Relaxed structures from a DFT study of the reaction C (second layer) + Ge (top layer) → C (top layer) + Ge (second layer) (direct exchange between the top two layers; the two bonded atoms swap places directly, with no adatom or vacancy to help) on H-covered Ge(001)-2×1

They can include metastable forms and reference structures, such as a clean host or a free molecule. Learned potentials proposed many of the starting structures, and made any amorphous part.

A slab (CGe111H48), relaxed in r2SCAN+rVV10 with the first 64 atoms held:
160
Lattice="16.001 0 0 0 16.001 0 0 0 22.5" pbc="T T F"
H 2 0.829 6
H 6 0.829 6
H 10.001 0.829 6
H 14.001 0.829 6
H 2 3.171 6
H 6 3.171 6
H 10.001 3.171 6
H 14.001 3.171 6
H 2 4.829 6
H 6 4.829 6
H 10.001 4.829 6
H 14.001 4.829 6
H 2 7.171 6
H 6 7.171 6
H 10.001 7.171 6
H 14.001 7.171 6
H 2 8.83 6
H 6 8.83 6
H 10.001 8.83 6
H 14.001 8.83 6
H 2 11.172 6
H 6 11.172 6
H 10.001 11.172 6
H 14.001 11.172 6
H 2 12.83 6
H 6 12.83 6
H 10.001 12.83 6
H 14.001 12.83 6
H 2 15.172 6
H 6 15.172 6
H 10.001 15.172 6
H 14.001 15.172 6
Ge 2 2 7
Ge 6 2 7
Ge 10.001 2 7
Ge 14.001 2 7
Ge 2 6 7
Ge 6 6 7
Ge 10.001 6 7
Ge 14.001 6 7
Ge 2 10.001 7
Ge 6 10.001 7
Ge 10.001 10.001 7
Ge 14.001 10.001 7
Ge 2 14.001 7
Ge 6 14.001 7
Ge 10.001 14.001 7
Ge 14.001 14.001 7
Ge 0 2 8.414
Ge 4 2 8.414
Ge 8.001 2 8.414
Ge 12.001 2 8.414
Ge 0 6 8.414
Ge 4 6 8.414
Ge 8.001 6 8.414
Ge 12.001 6 8.414
Ge 0 10.001 8.414
Ge 4 10.001 8.414
Ge 8.001 10.001 8.414
Ge 12.001 10.001 8.414
Ge 0 14.001 8.414
Ge 4 14.001 8.414
Ge 8.001 14.001 8.414
Ge 12.001 14.001 8.414
Ge 12.025 0 9.829
Ge 15.954 0.002 9.83
Ge 4.059 4.013 9.834
Ge 7.972 3.991 9.801
Ge 12.032 4.01 9.83
Ge 15.987 4.003 9.826
Ge 4.059 7.987 9.834
Ge 7.971 8.01 9.801
Ge 12.032 7.991 9.83
Ge 15.987 7.998 9.826
Ge 4.016 12.003 9.816
Ge 7.961 12.004 9.816
Ge 12.025 12.001 9.829
Ge 15.954 11.999 9.83
Ge 4.016 15.998 9.816
Ge 7.961 15.998 9.816
Ge 1.988 0.001 11.149
Ge 9.981 4.004 11.138
Ge 9.981 7.997 11.138
Ge 1.988 12 11.149
Ge 9.986 12.01 11.147
Ge 9.986 15.992 11.147
Ge 2.026 4.007 11.154
Ge 2.026 7.994 11.154
Ge 13.985 0.008 11.344
Ge 6.049 4.022 11.335
Ge 14.012 3.998 11.315
Ge 6.049 7.978 11.335
Ge 14.012 8.003 11.315
Ge 5.986 12.012 11.299
Ge 13.985 11.992 11.344
Ge 5.986 15.99 11.298
Ge 1.993 2.002 12.51
Ge 9.973 2 12.487
Ge 2.124 6 12.529
Ge 9.855 6.001 12.517
Ge 1.993 9.999 12.51
Ge 9.973 10.001 12.487
Ge 1.983 14.001 12.511
Ge 9.978 14.001 12.525
Ge 5.976 1.989 12.735
Ge 5.976 10.011 12.735
Ge 13.978 2.022 12.811
Ge 6.364 6 12.848
Ge 14.035 6 12.761
Ge 13.978 9.979 12.811
Ge 5.983 14.001 12.771
Ge 13.979 14.001 12.803
C 8.248 6.001 13.785
Ge 8.068 2.102 14.014
Ge 11.862 6 13.988
Ge 8.068 9.899 14.013
Ge 0.12 2.014 14.083
Ge 3.885 1.998 14.054
Ge 11.823 2.034 14.08
Ge 0.187 6 14.058
Ge 4.079 6 14.089
Ge 0.12 9.987 14.083
Ge 3.885 10.003 14.054
Ge 11.823 9.967 14.08
Ge 0.107 14.001 14.08
Ge 3.87 14.001 14.062
Ge 8.088 14.001 14.081
Ge 11.85 14.001 14.096
Ge 8.61 4.353 14.958
Ge 8.61 7.647 14.958
Ge 0.754 0.004 15.333
Ge 3.25 0.002 15.322
Ge 11.201 0.023 15.334
Ge 8.704 0.074 15.321
Ge 0.81 4.011 15.333
Ge 3.313 4.008 15.325
Ge 11.099 4.078 15.251
Ge 11.098 7.922 15.251
Ge 0.81 7.99 15.333
Ge 3.313 7.993 15.325
Ge 8.704 11.927 15.321
Ge 0.754 11.996 15.333
Ge 3.25 11.998 15.322
Ge 11.201 11.977 15.334
H 7.939 4.598 16.323
H 7.938 7.402 16.323
H 11.468 4.099 16.744
H 11.468 7.903 16.744
H 0.228 0.004 16.779
H 3.792 0.003 16.762
H 11.719 0.034 16.783
H 8.171 0.065 16.765
H 3.831 3.949 16.774
H 0.287 4.024 16.78
H 0.286 7.975 16.78
H 3.831 8.054 16.773
H 8.171 11.935 16.765
H 0.228 11.995 16.779
H 3.792 11.999 16.762
H 11.719 11.968 16.783

A slab (CGe111H48), relaxed in r2SCAN+rVV10 with the first 64 atoms held:
160
Lattice="16.001 0 0 0 16.001 0 0 0 22.5" pbc="T T F"
H 2 0.829 6
H 6 0.829 6
H 10.001 0.829 6
H 14.001 0.829 6
H 2 3.171 6
H 6 3.171 6
H 10.001 3.171 6
H 14.001 3.171 6
H 2 4.829 6
H 6 4.829 6
H 10.001 4.829 6
H 14.001 4.829 6
H 2 7.171 6
H 6 7.171 6
H 10.001 7.171 6
H 14.001 7.171 6
H 2 8.83 6
H 6 8.83 6
H 10.001 8.83 6
H 14.001 8.83 6
H 2 11.172 6
H 6 11.172 6
H 10.001 11.172 6
H 14.001 11.172 6
H 2 12.83 6
H 6 12.83 6
H 10.001 12.83 6
H 14.001 12.83 6
H 2 15.172 6
H 6 15.172 6
H 10.001 15.172 6
H 14.001 15.172 6
Ge 2 2 7
Ge 6 2 7
Ge 10.001 2 7
Ge 14.001 2 7
Ge 2 6 7
Ge 6 6 7
Ge 10.001 6 7
Ge 14.001 6 7
Ge 2 10.001 7
Ge 6 10.001 7
Ge 10.001 10.001 7
Ge 14.001 10.001 7
Ge 2 14.001 7
Ge 6 14.001 7
Ge 10.001 14.001 7
Ge 14.001 14.001 7
Ge 0 2 8.414
Ge 4 2 8.414
Ge 8.001 2 8.414
Ge 12.001 2 8.414
Ge 0 6 8.414
Ge 4 6 8.414
Ge 8.001 6 8.414
Ge 12.001 6 8.414
Ge 0 10.001 8.414
Ge 4 10.001 8.414
Ge 8.001 10.001 8.414
Ge 12.001 10.001 8.414
Ge 0 14.001 8.414
Ge 4 14.001 8.414
Ge 8.001 14.001 8.414
Ge 12.001 14.001 8.414
Ge 4.033 0 9.826
Ge 7.968 0 9.826
Ge 12.021 0 9.833
Ge 15.965 0 9.825
Ge 4.041 4.007 9.834
Ge 7.957 3.999 9.817
Ge 12.035 3.999 9.822
Ge 15.965 4.004 9.83
Ge 4.024 8 9.811
Ge 7.968 8.001 9.813
Ge 12.055 8 9.799
Ge 15.977 8.001 9.821
Ge 4.041 11.994 9.834
Ge 7.957 12.002 9.817
Ge 12.035 12.002 9.822
Ge 15.965 11.997 9.83
Ge 1.998 0 11.15
Ge 9.991 3.977 11.126
Ge 10.025 8.001 11.094
Ge 9.991 12.024 11.125
Ge 9.988 0 11.171
Ge 2.001 4.003 11.152
Ge 2.003 8 11.15
Ge 2.001 11.998 11.152
Ge 6.005 0 11.329
Ge 13.994 0 11.328
Ge 6.015 4.025 11.35
Ge 13.992 4.01 11.337
Ge 5.987 8 11.294
Ge 14.008 8.001 11.312
Ge 6.015 11.976 11.349
Ge 13.992 11.991 11.337
Ge 10.021 5.995 12.433
Ge 10.021 10.006 12.433
Ge 1.997 2.001 12.513
Ge 9.988 2.008 12.53
Ge 2.006 6.003 12.516
Ge 2.006 9.998 12.516
Ge 1.997 14 12.513
Ge 9.988 13.993 12.53
Ge 6.003 2.009 12.789
Ge 13.992 2.003 12.793
Ge 13.987 6.025 12.797
Ge 6.039 6.054 12.808
Ge 6.038 9.947 12.807
Ge 13.987 9.976 12.797
Ge 6.003 13.992 12.789
Ge 13.992 13.998 12.793
Ge 8.22 6.249 14.04
Ge 8.22 9.753 14.039
Ge 0.116 2.002 14.075
Ge 3.881 2.001 14.07
Ge 11.872 2.01 14.087
Ge 8.11 2.065 14.099
Ge 0.118 6.006 14.075
Ge 3.895 6.011 14.074
Ge 11.835 6.023 14.054
Ge 0.118 9.995 14.075
Ge 3.895 9.99 14.074
Ge 11.835 9.978 14.054
Ge 8.109 13.936 14.098
Ge 0.116 13.999 14.075
Ge 3.881 13.999 14.07
Ge 11.872 13.991 14.087
C 8.806 8.001 14.924
Ge 10.856 8 15.168
Ge 0.753 0 15.334
Ge 3.249 0 15.331
Ge 8.735 0 15.339
Ge 11.233 0 15.337
Ge 0.757 4.004 15.332
Ge 3.254 4.005 15.328
Ge 11.233 4.029 15.326
Ge 8.743 4.152 15.318
Ge 0.752 8 15.343
Ge 3.244 8 15.343
Ge 8.743 11.849 15.318
Ge 0.756 11.997 15.332
Ge 3.254 11.996 15.329
Ge 11.234 11.972 15.326
H 8.417 8 15.949
H 11.076 8.001 16.693
H 0.22 -0.001 16.777
H 3.785 0 16.773
H 8.22 -0.001 16.79
H 11.764 0.001 16.781
H 0.226 4.004 16.776
H 3.786 4.001 16.773
H 8.22 4.126 16.768
H 11.779 4.057 16.765
H 0.213 8 16.784
H 3.781 8.001 16.786
H 8.221 11.874 16.769
H 11.78 11.945 16.764
H 0.226 11.996 16.776
H 3.785 12.001 16.773

A slab (CGe111H48), relaxed in r2SCAN+rVV10 with the first 64 atoms held:
160
Lattice="16.001 0 0 0 16.001 0 0 0 22.5" pbc="T T F"
H 2 0.829 6
H 6 0.829 6
H 10.001 0.829 6
H 14.001 0.829 6
H 2 3.171 6
H 6 3.171 6
H 10.001 3.171 6
H 14.001 3.171 6
H 2 4.829 6
H 6 4.829 6
H 10.001 4.829 6
H 14.001 4.829 6
H 2 7.171 6
H 6 7.171 6
H 10.001 7.171 6
H 14.001 7.171 6
H 2 8.83 6
H 6 8.83 6
H 10.001 8.83 6
H 14.001 8.83 6
H 2 11.172 6
H 6 11.172 6
H 10.001 11.172 6
H 14.001 11.172 6
H 2 12.83 6
H 6 12.83 6
H 10.001 12.83 6
H 14.001 12.83 6
H 2 15.172 6
H 6 15.172 6
H 10.001 15.172 6
H 14.001 15.172 6
Ge 2 2 7
Ge 6 2 7
Ge 10.001 2 7
Ge 14.001 2 7
Ge 2 6 7
Ge 6 6 7
Ge 10.001 6 7
Ge 14.001 6 7
Ge 2 10.001 7
Ge 6 10.001 7
Ge 10.001 10.001 7
Ge 14.001 10.001 7
Ge 2 14.001 7
Ge 6 14.001 7
Ge 10.001 14.001 7
Ge 14.001 14.001 7
Ge 0 2 8.414
Ge 4 2 8.414
Ge 8.001 2 8.414
Ge 12.001 2 8.414
Ge 0 6 8.414
Ge 4 6 8.414
Ge 8.001 6 8.414
Ge 12.001 6 8.414
Ge 0 10.001 8.414
Ge 4 10.001 8.414
Ge 8.001 10.001 8.414
Ge 12.001 10.001 8.414
Ge 0 14.001 8.414
Ge 4 14.001 8.414
Ge 8.001 14.001 8.414
Ge 12.001 14.001 8.414
Ge 4.041 0.007 9.834
Ge 7.957 -0.002 9.817
Ge 12.035 -0.001 9.822
Ge 15.965 0.004 9.83
Ge 4.024 4 9.811
Ge 7.968 4 9.813
Ge 12.056 4 9.799
Ge 15.977 4 9.821
Ge 4.041 7.994 9.834
Ge 7.957 8.002 9.817
Ge 12.035 8.002 9.822
Ge 15.965 7.997 9.83
Ge 4.033 12.001 9.826
Ge 7.968 12.001 9.826
Ge 12.021 12.001 9.832
Ge 15.965 12.001 9.825
Ge 10.026 4 11.094
Ge 9.99 8.024 11.125
Ge 1.998 12.001 11.15
Ge 9.99 15.977 11.125
Ge 2.001 0.002 11.152
Ge 2.003 4 11.151
Ge 2.001 7.998 11.152
Ge 9.988 12.001 11.171
Ge 6.015 0.024 11.35
Ge 13.992 0.009 11.337
Ge 5.987 4 11.294
Ge 14.008 4 11.312
Ge 6.015 7.976 11.35
Ge 13.992 7.991 11.337
Ge 6.005 12.001 11.329
Ge 13.994 12.001 11.328
Ge 10.021 1.994 12.433
Ge 10.021 6.006 12.433
Ge 2.006 2.002 12.516
Ge 2.006 5.998 12.516
Ge 1.997 10 12.513
Ge 9.988 9.992 12.53
Ge 1.997 14.002 12.513
Ge 9.988 14.009 12.53
Ge 13.988 2.025 12.797
Ge 6.039 2.054 12.808
Ge 6.038 5.947 12.807
Ge 13.988 5.975 12.797
Ge 6.003 9.991 12.789
Ge 13.992 9.998 12.793
Ge 6.003 14.01 12.789
Ge 13.992 14.004 12.793
Ge 8.221 2.248 14.039
Ge 8.221 5.752 14.04
Ge 0.118 2.006 14.076
Ge 3.895 2.011 14.075
Ge 11.836 2.022 14.054
Ge 0.118 5.995 14.075
Ge 3.895 5.99 14.074
Ge 11.835 5.977 14.054
Ge 8.11 9.936 14.099
Ge 0.116 9.999 14.075
Ge 3.881 9.999 14.07
Ge 11.872 9.99 14.087
Ge 0.116 14.003 14.075
Ge 3.881 14.002 14.07
Ge 11.872 14.01 14.087
Ge 8.11 14.066 14.099
C 8.807 3.999 14.924
Ge 10.857 4 15.168
Ge 0.757 0.003 15.332
Ge 3.254 0.005 15.329
Ge 11.234 0.029 15.326
Ge 8.744 0.151 15.318
Ge 0.753 4 15.343
Ge 3.244 4 15.344
Ge 8.744 7.849 15.318
Ge 0.756 7.997 15.332
Ge 3.254 7.995 15.329
Ge 11.234 7.971 15.326
Ge 0.753 12.001 15.334
Ge 3.249 12.001 15.331
Ge 8.735 12.001 15.339
Ge 11.234 12 15.337
H 8.418 3.999 15.948
H 11.076 4.001 16.693
H 0.226 0.003 16.776
H 3.786 0.001 16.773
H 8.22 0.126 16.768
H 11.78 0.056 16.764
H 0.213 4 16.784
H 3.781 4.001 16.786
H 8.221 7.874 16.768
H 11.781 7.945 16.764
H 0.226 7.995 16.776
H 3.785 8.001 16.773
H 0.22 12 16.777
H 3.785 12.001 16.773
H 8.221 12 16.79
H 11.764 12.001 16.781

A slab (CGe111H48), relaxed in r2SCAN+rVV10 with the first 64 atoms held:
160
Lattice="16.001 0 0 0 16.001 0 0 0 25" pbc="T T F"
H 2 0.829 6
H 6 0.829 6
H 10.001 0.829 6
H 14.001 0.829 6
H 2 3.171 6
H 6 3.171 6
H 10.001 3.171 6
H 14.001 3.171 6
H 2 4.829 6
H 6 4.829 6
H 10.001 4.829 6
H 14.001 4.829 6
H 2 7.171 6
H 6 7.171 6
H 10.001 7.171 6
H 14.001 7.171 6
H 2 8.83 6
H 6 8.83 6
H 10.001 8.83 6
H 14.001 8.83 6
H 2 11.172 6
H 6 11.172 6
H 10.001 11.172 6
H 14.001 11.172 6
H 2 12.83 6
H 6 12.83 6
H 10.001 12.83 6
H 14.001 12.83 6
H 2 15.172 6
H 6 15.172 6
H 10.001 15.172 6
H 14.001 15.172 6
Ge 2 2 7
Ge 6 2 7
Ge 10.001 2 7
Ge 14.001 2 7
Ge 2 6 7
Ge 6 6 7
Ge 10.001 6 7
Ge 14.001 6 7
Ge 2 10.001 7
Ge 6 10.001 7
Ge 10.001 10.001 7
Ge 14.001 10.001 7
Ge 2 14.001 7
Ge 6 14.001 7
Ge 10.001 14.001 7
Ge 14.001 14.001 7
Ge 0 2 8.414
Ge 4 2 8.414
Ge 8.001 2 8.414
Ge 12.001 2 8.414
Ge 0 6 8.414
Ge 4 6 8.414
Ge 8.001 6 8.414
Ge 12.001 6 8.414
Ge 0 10.001 8.414
Ge 4 10.001 8.414
Ge 8.001 10.001 8.414
Ge 12.001 10.001 8.414
Ge 0 14.001 8.414
Ge 4 14.001 8.414
Ge 8.001 14.001 8.414
Ge 12.001 14.001 8.414
Ge 12.025 0 9.829
Ge 15.954 0.002 9.83
Ge 4.059 4.013 9.834
Ge 7.971 3.991 9.8
Ge 12.032 4.01 9.83
Ge 15.987 4.003 9.826
Ge 4.059 7.987 9.834
Ge 7.971 8.01 9.801
Ge 12.033 7.991 9.83
Ge 15.987 7.998 9.826
Ge 4.016 12.003 9.816
Ge 7.96 12.004 9.816
Ge 12.025 12.001 9.829
Ge 15.954 11.999 9.83
Ge 4.016 15.998 9.816
Ge 7.96 15.998 9.816
Ge 1.988 0.001 11.149
Ge 9.981 4.004 11.137
Ge 9.981 7.997 11.137
Ge 1.988 12 11.149
Ge 9.986 12.01 11.147
Ge 9.985 15.992 11.147
Ge 2.026 4.007 11.154
Ge 2.026 7.994 11.154
Ge 13.985 0.009 11.344
Ge 6.049 4.022 11.336
Ge 14.012 3.998 11.315
Ge 6.049 7.978 11.336
Ge 14.013 8.003 11.315
Ge 5.986 12.012 11.299
Ge 13.985 11.992 11.344
Ge 5.986 15.99 11.299
Ge 1.993 2.002 12.51
Ge 9.973 2 12.487
Ge 2.124 6 12.529
Ge 9.855 6 12.516
Ge 1.993 9.999 12.51
Ge 9.973 10.001 12.487
Ge 1.983 14.001 12.511
Ge 9.978 14.001 12.525
Ge 5.976 1.989 12.734
Ge 5.976 10.011 12.734
Ge 13.978 2.022 12.811
Ge 6.365 6 12.849
Ge 14.035 6 12.761
Ge 13.978 9.979 12.811
Ge 5.983 14.001 12.771
Ge 13.979 14.001 12.803
C 8.249 6.001 13.785
Ge 8.068 2.103 14.014
Ge 11.861 6 13.988
Ge 8.068 9.9 14.013
Ge 0.12 2.014 14.083
Ge 3.885 1.997 14.054
Ge 11.823 2.034 14.08
Ge 0.187 6 14.058
Ge 4.079 6 14.089
Ge 0.121 9.987 14.083
Ge 3.885 10.003 14.054
Ge 11.823 9.967 14.08
Ge 0.107 14.001 14.081
Ge 3.87 14 14.062
Ge 8.088 14.002 14.081
Ge 11.85 14.001 14.095
Ge 8.61 4.354 14.958
Ge 8.61 7.648 14.957
Ge 0.755 0.004 15.333
Ge 3.251 0.002 15.322
Ge 11.2 0.023 15.334
Ge 8.704 0.074 15.321
Ge 0.811 4.01 15.333
Ge 3.314 4.008 15.325
Ge 11.098 4.078 15.25
Ge 11.098 7.922 15.251
Ge 0.811 7.99 15.333
Ge 3.314 7.993 15.324
Ge 8.704 11.928 15.32
Ge 0.755 11.996 15.333
Ge 3.251 11.998 15.322
Ge 11.2 11.977 15.334
H 7.937 4.599 16.323
H 7.935 7.403 16.321
H 11.468 4.099 16.743
H 11.466 7.902 16.744
H 0.228 0.005 16.779
H 3.793 0.002 16.762
H 11.72 0.034 16.782
H 8.17 0.066 16.765
H 3.832 3.948 16.773
H 0.287 4.024 16.78
H 0.287 7.976 16.779
H 3.833 8.053 16.772
H 8.17 11.935 16.764
H 0.228 11.995 16.779
H 3.793 11.999 16.762
H 11.719 11.968 16.782

A slab (CGe111H48), relaxed in r2SCAN+rVV10 with the first 64 atoms held:
160
Lattice="16.001 0 0 0 16.001 0 0 0 25" pbc="T T F"
H 2 0.829 6
H 6 0.829 6
H 10.001 0.829 6
H 14.001 0.829 6
H 2 3.171 6
H 6 3.171 6
H 10.001 3.171 6
H 14.001 3.171 6
H 2 4.829 6
H 6 4.829 6
H 10.001 4.829 6
H 14.001 4.829 6
H 2 7.171 6
H 6 7.171 6
H 10.001 7.171 6
H 14.001 7.171 6
H 2 8.83 6
H 6 8.83 6
H 10.001 8.83 6
H 14.001 8.83 6
H 2 11.172 6
H 6 11.172 6
H 10.001 11.172 6
H 14.001 11.172 6
H 2 12.83 6
H 6 12.83 6
H 10.001 12.83 6
H 14.001 12.83 6
H 2 15.172 6
H 6 15.172 6
H 10.001 15.172 6
H 14.001 15.172 6
Ge 2 2 7
Ge 6 2 7
Ge 10.001 2 7
Ge 14.001 2 7
Ge 2 6 7
Ge 6 6 7
Ge 10.001 6 7
Ge 14.001 6 7
Ge 2 10.001 7
Ge 6 10.001 7
Ge 10.001 10.001 7
Ge 14.001 10.001 7
Ge 2 14.001 7
Ge 6 14.001 7
Ge 10.001 14.001 7
Ge 14.001 14.001 7
Ge 0 2 8.414
Ge 4 2 8.414
Ge 8.001 2 8.414
Ge 12.001 2 8.414
Ge 0 6 8.414
Ge 4 6 8.414
Ge 8.001 6 8.414
Ge 12.001 6 8.414
Ge 0 10.001 8.414
Ge 4 10.001 8.414
Ge 8.001 10.001 8.414
Ge 12.001 10.001 8.414
Ge 0 14.001 8.414
Ge 4 14.001 8.414
Ge 8.001 14.001 8.414
Ge 12.001 14.001 8.414
Ge 12.012 0.005 9.831
Ge 15.946 0.007 9.83
Ge 4.057 4.005 9.83
Ge 7.966 4.006 9.82
Ge 12.074 3.992 9.794
Ge 15.989 4 9.819
Ge 4.04 8.002 9.822
Ge 7.962 7.997 9.834
Ge 15.982 8.009 9.811
Ge 4.031 11.999 9.822
Ge 7.965 12.002 9.82
Ge 12.033 12.001 9.822
Ge 15.971 12.005 9.821
Ge 4.004 15.996 9.809
Ge 7.953 15.998 9.814
Ge 11.991 7.984 9.861
Ge 1.979 0.005 11.149
Ge 2.019 4.004 11.145
Ge 10.039 3.959 11.078
Ge 2.01 8.008 11.144
Ge 2 12.005 11.149
Ge 9.998 11.992 11.142
Ge 9.971 0.001 11.154
Ge 9.946 7.947 11.242
Ge 13.972 0.037 11.342
Ge 14.025 4.014 11.317
Ge 6.003 7.988 11.333
Ge 14.016 8.039 11.293
Ge 5.999 11.995 11.32
Ge 14.003 12.028 11.318
Ge 5.969 15.979 11.283
Ge 6.023 4.022 11.353
Ge 1.967 2.007 12.51
Ge 9.929 2.015 12.503
Ge 10.228 5.863 12.544
Ge 2.068 6.008 12.499
Ge 2.013 10.005 12.511
Ge 10.002 10.005 12.525
Ge 1.989 14.006 12.511
Ge 9.993 13.997 12.504
Ge 5.939 1.961 12.725
Ge 14.164 6.045 12.727
Ge 13.941 2.049 12.823
Ge 6.008 9.996 12.783
Ge 14.02 10.029 12.773
Ge 5.985 13.997 12.771
Ge 13.989 14.028 12.789
Ge 6.115 6.021 12.856
Ge 8.008 1.898 14.021
Ge 0.09 2.019 14.083
Ge 3.858 1.997 14.052
Ge 11.765 2.118 14.086
Ge 0.213 6.012 14.062
Ge 3.942 6.009 14.05
Ge 12.14 6.154 14.073
Ge 0.132 10.007 14.071
Ge 3.894 10.008 14.074
Ge 8.127 10.003 14.083
Ge 11.903 10.088 14.058
Ge 0.109 14.01 14.074
Ge 3.872 14.008 14.068
Ge 8.106 13.973 14.052
Ge 11.866 14.075 14.074
C 9.453 5.138 14.198
Ge 7.819 5.934 14.769
H 7.988 3.094 14.988
Ge 10.977 4.282 15.092
Ge 0.738 0.011 15.333
Ge 3.234 0.008 15.328
Ge 11.187 0.076 15.336
Ge 0.788 4.009 15.332
Ge 3.282 4.013 15.312
Ge 0.789 8.013 15.332
Ge 3.282 7.998 15.326
Ge 11.319 8.095 15.318
Ge 0.753 12.009 15.333
Ge 3.249 12.008 15.331
Ge 8.753 12.004 15.339
Ge 11.245 12.07 15.336
Ge 8.7 15.962 15.318
Ge 8.827 8.098 15.473
H 10.775 4.187 16.616
H 11.903 8.063 16.743
H 8.141 15.977 16.749
H 0.207 0.002 16.777
H 3.773 0.014 16.768
H 11.718 0.053 16.78
H 0.251 4.044 16.774
H 3.822 3.992 16.753
H 0.242 7.99 16.77
H 3.82 8.006 16.768
H 0.218 12.002 16.775
H 3.784 12.015 16.774
H 8.212 12.02 16.779
H 11.79 12.041 16.774
H 8.466 8.386 16.945
